Relaxed crystal structures

Sc2GeP (I41/amd), relaxed in r2SCAN:
{"group": "I4_1/amd", "origin": 1, "cell": {"a": 5.418, "c": 10.827}, "sites": [["Ge", "4a", 0, 0, 0], ["P", "4b", 0, 0, 0.5], ["Sc", "8e", 0, 0, 0.2585]]}

Sc2GeTe4 (R-3m), relaxed in r2SCAN:
{"group": "R-3m", "cell": {"a": 4.178, "c": 41.737}, "sites": [["Ge", "3a", 0, 0, 0], ["Sc", "6c", 0, 0, 0.4213], ["Te", "6c", 0, 0, 0.1238], ["Te", "6c", 0, 0, 0.2915]]}

LiScGe2O6 (P21/c), relaxed in r2SCAN:
{"group": "P2_1/c", "cell": {"a": 9.695, "b": 9.108, "c": 5.457, "beta": 102.73}, "sites": [["Li", "4e", 0.2467, 0.0037, 0.4675], ["Sc", "4e", 0.2486, 0.647, 0.4673], ["Ge", "4e", 0.0544, 0.1635, 0.8099], ["Ge", "4e", 0.4498, 0.1613, 0.249], ["O", "4e", 0.1089, 0.1898, 0.1397], ["O", "4e", 0.1336, 0.0052, 0.7383], ["O", "4e", 0.1319, 0.6675, 0.7531], ["O", "4e", 0.365, 0.6699, 0.1847], ["O", "4e", 0.3798, 0.2125, 0.509], ["O", "4e", 0.381, 0.5121, 0.6906]]}

LiScGe2O6 (Pbca), relaxed in r2SCAN:
{"group": "Pbca", "cell": {"a": 18.882, "b": 9.128, "c": 5.48}, "sites": [["Sc", "8c", 0.376, 0.6475, 0.8748], ["Li", "8c", 0.3744, 0.4978, 0.3743], ["Ge", "8c", 0.2753, 0.3391, 0.0586], ["Ge", "8c", 0.473, 0.337, 0.7833], ["O", "8c", 0.1826, 0.3301, 0.0493], ["O", "8c", 0.309, 0.5137, 0.0458], ["O", "8c", 0.3106, 0.2175, 0.8426], ["O", "8c", 0.5664, 0.3332, 0.7932], ["O", "8c", 0.4327, 0.4957, 0.6876], ["O", "8c", 0.446, 0.192, 0.5897]]}
